Relaxed structures: Pnma YScO3(110) on P63mc ZnO(10-10)

1 cell of YScO3(110) on 3 of ZnO(10-10), with [001] along [0001]; the film is strained by −0.5% and −4.0% in the plane and +1.7% along its normal. The learned potential PET-MAD placed the film on the substrate, for up to three pairs of terminations. DFT then relaxed up to 6 Å on each side of the interface, with the rest of the substrate held and the rest of the film rigid, and the same atoms of each slab alone.

The interface (96 O, 16 Sc, 16 Y and 48 Zn atoms), relaxed in r2SCAN+rVV10:
176
Lattice="0 5.2019 0 -9.6961 0 0 0 0 53.76" pbc="T T F"
O -8.083 3.217 6.538
O -4.851 3.217 6.538
O -1.619 3.217 6.538
Zn -8.087 5.027 6.862
Zn -4.855 5.027 6.862
Zn -1.623 5.027 6.862
Zn -6.467 2.608 7.34
Zn -3.235 2.608 7.34
Zn -0.003 2.608 7.34
O -6.471 0.644 7.467
O -3.239 0.644 7.467
O -0.007 0.644 7.467
O -6.465 3.235 9.296
O -3.233 3.235 9.296
O -0.001 3.235 9.296
Zn -6.465 5.194 9.369
Zn -3.233 5.194 9.369
Zn -0.001 5.194 9.369
O -8.081 0.644 10.246
O -4.849 0.644 10.246
O -1.617 0.644 10.246
Zn -8.081 2.624 10.214
Zn -4.849 2.624 10.214
Zn -1.617 2.624 10.214
Zn -8.08 0.002 12.1
Zn -4.848 0.002 12.1
Zn -1.616 0.002 12.1
O -8.08 3.228 12.1
O -4.848 3.228 12.1
O -1.616 3.228 12.1
O -6.464 0.627 13.033
O -3.232 0.627 13.033
O 0 0.627 13.033
Zn -6.464 2.603 13.033
Zn -3.232 2.603 13.033
Zn 0 2.603 13.033
Zn -6.464 0.002 14.899
Zn -3.232 0.002 14.899
Zn 0 0.002 14.899
O -6.464 3.228 14.899
O -3.232 3.228 14.899
O 0 3.228 14.899
O -8.08 0.627 15.832
O -4.848 0.627 15.832
O -1.616 0.627 15.832
Zn -8.08 2.603 15.832
Zn -4.848 2.603 15.832
Zn -1.616 2.603 15.832
Zn -8.08 0.002 17.698
Zn -4.848 0.002 17.698
Zn -1.616 0.002 17.698
O -8.08 3.228 17.698
O -4.848 3.228 17.698
O -1.616 3.228 17.698
O -6.464 0.627 18.631
O -3.232 0.627 18.631
O 0 0.627 18.631
Zn -6.464 2.603 18.631
Zn -3.232 2.603 18.631
Zn 0 2.603 18.631
Zn -6.464 0.002 20.497
Zn -3.232 0.002 20.497
Zn 0 0.002 20.497
O -6.464 3.228 20.497
O -3.232 3.228 20.497
O 0 3.228 20.497
O -8.08 0.627 21.43
O -4.848 0.627 21.43
O -1.616 0.627 21.43
Zn -8.08 2.603 21.43
Zn -4.848 2.603 21.43
Zn -1.616 2.603 21.43
Zn -4.848 0.044 23.308
O -8.162 3.226 23.29
O -1.523 3.226 23.285
O -4.846 3.266 23.281
Zn -8.128 5.201 23.311
Zn -1.555 5.193 23.28
O -3.178 0.682 24.134
Zn -6.502 2.623 24.122
Zn -3.186 2.641 24.111
O -6.493 0.661 24.172
O -0.018 0.582 24.346
Zn -9.693 2.565 24.353
O -6.61 3.355 25.934
O -3.065 3.411 25.915
Zn -3.115 0.173 26.015
Zn -6.511 0.133 26.088
Zn -0.018 5.083 26.225
O -9.688 3.088 26.299
O -4.772 1.075 26.613
Zn -4.831 3.052 26.605
Zn -7.936 2.379 26.999
O -8.134 0.471 27.083
Zn -1.713 2.65 27.1
O -1.615 0.534 27.267
O -4.927 4.114 28.249
O -6.749 1.885 28.718
Y -4.631 0.996 28.771
O -2.503 2.474 28.89
Sc -1.446 0.773 29.349
Sc -6.146 3.517 29.639
O -0.034 4.728 30
O -3.109 0.21 30.354
Y -8.035 0.974 30.356
O -6.014 0.041 30.747
O -4.763 2.583 30.733
Y -2.68 3.309 30.916
O -7.629 2.989 31.027
O -0.697 1.974 31.056
Sc -9.399 3.673 31.753
Sc -4.503 0.92 31.899
O -8.343 0.095 32.453
O -1.476 4.259 32.694
Y -6.399 3.691 32.754
O -3.016 1.931 32.924
O -4.352 4.539 33.134
Y -0.957 1.128 33.283
O -5.915 1.628 33.286
O -8.77 2.664 33.582
Sc -7.707 0.993 34.191
Sc -2.859 3.593 34.19
O -6.638 4.547 34.783
Y -4.681 0.861 35.039
O -9.486 0.334 35.107
O -1.396 2.63 35.315
O -2.642 0.025 35.416
O -4.267 2.932 35.626
Y -9.054 3.472 35.693
O -7.122 1.949 35.957
Sc -1.189 0.993 36.544
Sc -6.037 3.592 36.543
O -4.951 0.033 37.132
Y -3.023 3.715 37.394
O -7.809 4.25 37.463
O -9.432 1.958 37.675
O -0.984 4.556 37.771
Y -7.393 1.121 38.05
O -2.589 1.649 37.984
O -5.439 2.638 38.306
Sc -4.369 0.993 38.898
Sc -9.217 3.593 38.897
O -3.301 4.547 39.49
Y -1.344 0.861 39.746
O -6.148 0.334 39.814
O -7.755 2.63 40.022
O -9.001 0.025 40.123
O -0.929 2.932 40.333
Y -5.716 3.472 40.4
O -3.784 1.949 40.664
Sc -2.7 3.592 41.25
Sc -7.547 0.993 41.251
O -1.608 0.052 41.864
Y -9.419 3.741 42.104
O -4.479 4.225 42.165
O -6.058 1.931 42.279
O -7.362 4.544 42.5
Y -4.019 1.088 42.73
O -8.922 1.69 42.784
O -2.089 2.666 42.96
Sc -5.891 3.491 43.532
Sc -1.023 1.095 43.69
O -9.637 4.608 44.265
O -2.769 0.395 44.474
Y -7.633 0.675 44.542
O -4.461 2.491 44.612
O -5.615 5.107 44.774
O -7.292 2.762 45.011
Y -2.572 3.546 45.022
O -0.849 2.197 45.509
Sc -9.02 3.454 45.757
Sc -4.274 0.877 45.986
O -7.901 4.817 46.562
Y -5.891 3.625 46.709
O -3.792 4.28 46.721
O -5.512 1.647 47.234

The strained slab of Pnma YScO3(110) alone (48 O, 16 Sc and 16 Y atoms), relaxed in r2SCAN+rVV10:
80
Lattice="0 5.2019 0 -9.6961 0 0 0 0 33.6" pbc="T T F"
O -4.896 4.249 7.298
Y -4.523 1.032 7.796
O -6.618 1.676 7.801
O -2.525 2.222 7.97
Sc -6.139 3.479 8.533
Sc -1.405 0.855 8.762
O -9.577 4.803 9.016
O -3.118 0.163 9.513
Y -7.847 0.945 9.495
O -4.801 2.505 9.753
O -5.958 5.09 9.908
O -7.649 2.999 10.037
Y -2.784 3.278 9.987
O -0.786 2.01 10.253
Sc -9.398 3.701 10.822
Sc -4.523 0.887 10.984
O -8.338 0.073 11.557
O -1.492 4.291 11.738
Y -6.406 3.688 11.793
O -3.05 1.935 12.028
O -4.359 4.524 12.237
Y -0.987 1.139 12.418
O -5.937 1.619 12.351
O -8.786 2.664 12.647
Sc -7.709 0.996 13.271
Sc -2.861 3.596 13.27
O -6.64 4.551 13.863
Y -4.684 0.865 14.119
O -9.488 0.338 14.187
O -1.399 2.634 14.395
O -2.644 0.029 14.496
O -4.269 2.936 14.706
Y -9.056 3.475 14.773
O -7.124 1.953 15.037
Sc -1.191 0.996 15.624
Sc -6.04 3.595 15.623
O -4.954 0.036 16.212
Y -3.026 3.719 16.474
O -7.811 4.254 16.543
O -9.435 1.962 16.755
O -0.986 4.56 16.851
Y -7.395 1.124 17.129
O -2.592 1.652 17.064
O -5.442 2.642 17.385
Sc -4.372 0.996 17.978
Sc -9.22 3.596 17.977
O -3.303 4.551 18.57
Y -1.346 0.865 18.826
O -6.151 0.338 18.894
O -7.758 2.634 19.102
O -9.003 0.029 19.203
O -0.932 2.936 19.413
Y -5.719 3.475 19.48
O -3.787 1.953 19.744
Sc -7.55 0.996 20.331
Sc -2.703 3.595 20.329
O -1.61 0.056 20.944
Y -9.422 3.744 21.184
O -4.481 4.228 21.245
O -6.06 1.935 21.359
O -7.365 4.548 21.58
Y -4.021 1.091 21.81
O -8.925 1.694 21.864
O -2.092 2.669 22.04
Sc -5.893 3.495 22.612
Sc -1.026 1.098 22.77
O -9.639 4.611 23.345
O -2.772 0.399 23.553
Y -7.635 0.679 23.622
O -4.463 2.495 23.692
O -5.618 5.111 23.853
O -7.295 2.766 24.091
Y -2.574 3.549 24.102
O -0.851 2.201 24.589
Sc -9.023 3.457 24.836
Sc -4.277 0.881 25.066
O -7.903 4.82 25.641
Y -5.893 3.629 25.789
O -3.794 4.284 25.8
O -5.515 1.65 26.314

The interface (96 O, 16 Sc, 16 Y and 48 Zn atoms), relaxed in r2SCAN+rVV10:
176
Lattice="0 5.2019 0 -9.6961 0 0 0 0 53.76" pbc="T T F"
O -8.083 3.217 6.647
O -4.851 3.217 6.647
O -1.619 3.217 6.647
Zn -8.087 5.027 6.971
Zn -4.855 5.027 6.971
Zn -1.623 5.027 6.971
Zn -6.467 2.608 7.449
Zn -3.235 2.608 7.449
Zn -0.003 2.608 7.449
O -6.471 0.644 7.575
O -3.239 0.644 7.575
O -0.007 0.644 7.575
O -6.465 3.235 9.405
O -3.233 3.235 9.405
O -0.001 3.235 9.405
Zn -6.465 5.194 9.478
Zn -3.233 5.194 9.478
Zn -0.001 5.194 9.478
Zn -8.081 2.624 10.322
Zn -4.849 2.624 10.322
Zn -1.617 2.624 10.322
O -8.081 0.644 10.354
O -4.849 0.644 10.354
O -1.617 0.644 10.354
Zn -8.08 0.002 12.208
Zn -4.848 0.002 12.208
Zn -1.616 0.002 12.208
O -8.08 3.228 12.208
O -4.848 3.228 12.208
O -1.616 3.228 12.208
O -6.464 0.627 13.141
O -3.232 0.627 13.141
O 0 0.627 13.141
Zn -6.464 2.603 13.141
Zn -3.232 2.603 13.141
Zn 0 2.603 13.141
Zn -6.464 0.002 15.007
Zn -3.232 0.002 15.007
Zn 0 0.002 15.007
O -6.464 3.228 15.007
O -3.232 3.228 15.007
O 0 3.228 15.007
O -8.08 0.627 15.94
O -4.848 0.627 15.94
O -1.616 0.627 15.94
Zn -8.08 2.603 15.94
Zn -4.848 2.603 15.94
Zn -1.616 2.603 15.94
Zn -8.08 0.002 17.806
Zn -4.848 0.002 17.806
Zn -1.616 0.002 17.806
O -8.08 3.228 17.806
O -4.848 3.228 17.806
O -1.616 3.228 17.806
O -6.464 0.627 18.739
O -3.232 0.627 18.739
O 0 0.627 18.739
Zn -6.464 2.603 18.739
Zn -3.232 2.603 18.739
Zn 0 2.603 18.739
Zn -6.464 0.002 20.605
Zn -3.232 0.002 20.605
Zn 0 0.002 20.605
O -6.464 3.228 20.605
O -3.232 3.228 20.605
O 0 3.228 20.605
O -8.08 0.627 21.538
O -4.848 0.627 21.538
O -1.616 0.627 21.538
Zn -8.08 2.603 21.538
Zn -4.848 2.603 21.538
Zn -1.616 2.603 21.538
Zn -5.007 5.196 23.343
Zn -1.52 0.041 23.443
O -8.076 3.207 23.415
O -4.924 3.239 23.39
O -1.568 3.253 23.413
Zn -8.041 5.189 23.445
O -3.297 0.722 23.962
Zn -3.244 2.659 24.231
Zn -9.686 2.559 24.346
O -9.602 0.589 24.431
Zn -6.478 2.554 24.353
O -6.461 0.581 24.524
Zn -3.573 0.051 25.701
O -3.348 3.299 26.092
O -6.582 3.173 26.235
O 0.001 3.071 26.307
O -1.841 0.418 26.429
Zn 0 5.069 26.434
Zn -6.347 5.133 26.508
Zn -8.095 2.21 26.902
Zn -1.704 2.245 26.871
Zn -4.92 2.666 27.117
O -4.665 0.715 27.201
O -8.005 0.393 27.431
Y -2.707 4.618 28.327
O -0.675 0.219 28.734
O -2.346 2.491 28.663
O -4.87 3.604 28.852
Sc -8.698 4.813 29.538
Sc -4.202 1.907 29.695
O -3.119 0.273 30.255
O -5.887 1.214 30.447
Y -1.138 1.76 30.449
O -7.493 3.737 30.79
O -8.788 1.008 30.851
O -0.603 3.839 30.934
Y -5.395 4.408 31.053
O -3.468 2.836 31.306
Sc -7.247 1.957 31.811
Sc -2.366 4.471 31.954
O -1.364 0.928 32.514
Y -9.018 4.62 32.712
O -4.16 5.137 32.831
O -5.779 2.879 32.984
O -7.007 0.319 33.118
O -8.656 2.558 33.325
Y -3.767 2.003 33.428
O -1.831 3.514 33.663
Sc -0.73 1.888 34.239
Sc -5.578 4.488 34.238
O -9.357 0.24 34.831
Y -7.4 1.757 35.087
O -2.509 1.23 35.155
O -4.116 3.526 35.363
O -5.361 0.92 35.464
O -6.986 3.827 35.673
Y -2.077 4.367 35.74
O -0.145 2.845 36.005
Sc -3.908 1.888 36.592
Sc -8.757 4.487 36.59
O -7.67 0.928 37.18
Y -5.742 4.611 37.442
O -0.832 5.146 37.511
O -2.455 2.853 37.722
O -3.703 0.25 37.819
O -5.309 2.544 38.032
Y -0.416 2.016 38.097
O -8.159 3.533 38.353
Sc -7.088 1.888 38.946
Sc -2.241 4.488 38.945
O -6.02 0.24 39.538
Y -4.063 1.757 39.794
O -8.867 1.23 39.862
O -0.778 3.526 40.07
O -2.024 0.92 40.171
O -3.649 3.827 40.381
Y -8.436 4.367 40.447
O -6.504 2.845 40.712
Sc -0.571 1.888 41.299
Sc -5.419 4.487 41.297
O -4.324 0.913 41.868
Y -2.373 4.616 42.121
O -7.186 5.155 42.21
O -8.833 2.925 42.398
O -0.367 0.267 42.52
O -2 2.542 42.702
Y -6.842 2.022 42.773
O -4.839 3.513 43.041
Sc -3.771 1.885 43.562
Sc -8.613 4.54 43.734
O -2.704 0.248 44.228
Y -0.763 1.859 44.512
O -5.534 1.185 44.631
O -8.384 1.115 44.7
O -7.062 3.543 44.718
O -0.32 3.883 45.075
Y -5 4.29 45.181
O -3.153 2.911 45.292
Sc -6.964 1.974 45.851
Sc -1.97 4.639 45.912
O -1.433 1.241 46.577
O -5.548 2.711 46.981
O -3.745 4.987 46.959
Y -3.546 1.873 47.135

The strained slab of Pnma YScO3(110) alone (48 O, 16 Sc and 16 Y atoms), relaxed in r2SCAN+rVV10:
80
Lattice="0 5.2019 0 -9.6961 0 0 0 0 32" pbc="T T F"
Y -2.614 4.442 6.639
O -0.617 0.083 6.779
O -2.418 2.359 6.801
O -4.733 3.81 7.185
Sc -4.197 2.009 7.852
Sc -8.899 4.561 7.923
O -3.023 0.29 8.476
Y -1.178 1.671 8.592
O -5.853 1.259 8.679
O -8.817 0.923 9.057
O -7.484 3.703 9.072
O -0.64 3.775 9.128
Y -5.399 4.437 9.256
O -3.453 2.825 9.533
Sc -7.254 1.92 10.029
Sc -2.396 4.466 10.205
O -1.338 0.899 10.725
Y -9.024 4.603 10.993
O -4.163 5.123 11.063
O -5.797 2.846 11.241
O -7.027 0.301 11.364
Y -3.786 1.994 11.649
O -8.673 2.532 11.553
O -1.826 3.501 11.895
Sc -0.741 1.869 12.47
Sc -5.59 4.47 12.468
O -9.369 0.222 13.061
Y -7.412 1.738 13.317
O -2.52 1.211 13.385
O -4.128 3.507 13.594
O -5.373 0.902 13.694
O -6.998 3.809 13.904
Y -2.089 4.349 13.971
O -0.156 2.826 14.235
Sc -3.92 1.869 14.822
Sc -8.768 4.469 14.821
O -7.682 0.91 15.41
Y -5.754 4.592 15.672
O -0.844 5.127 15.742
O -3.715 0.231 16.049
O -2.467 2.835 15.953
Y -0.427 1.997 16.328
O -5.32 2.526 16.263
O -8.17 3.515 16.584
Sc -7.1 1.869 17.177
Sc -2.252 4.47 17.175
O -6.032 0.222 17.768
Y -4.074 1.738 18.024
O -8.879 1.211 18.092
O -0.79 3.507 18.301
O -2.035 0.902 18.401
O -3.66 3.809 18.611
Y -8.447 4.349 18.678
O -6.515 2.826 18.942
Sc -0.582 1.869 19.529
Sc -5.431 4.469 19.528
O -4.335 0.895 20.098
Y -2.385 4.597 20.352
O -7.197 5.137 20.441
O -8.845 2.906 20.628
O -0.378 0.249 20.751
O -2.012 2.524 20.932
Y -6.854 2.003 21.004
O -4.851 3.494 21.271
Sc -3.783 1.867 21.793
Sc -8.624 4.522 21.964
O -2.716 0.23 22.459
Y -0.775 1.841 22.742
O -8.396 1.096 22.931
O -5.546 1.166 22.862
O -7.073 3.525 22.949
O -0.331 3.865 23.305
Y -5.012 4.272 23.412
O -3.165 2.893 23.522
Sc -6.976 1.955 24.082
Sc -1.982 4.62 24.143
O -1.444 1.223 24.807
O -5.56 2.692 25.211
O -3.757 4.969 25.189
Y -3.558 1.855 25.366
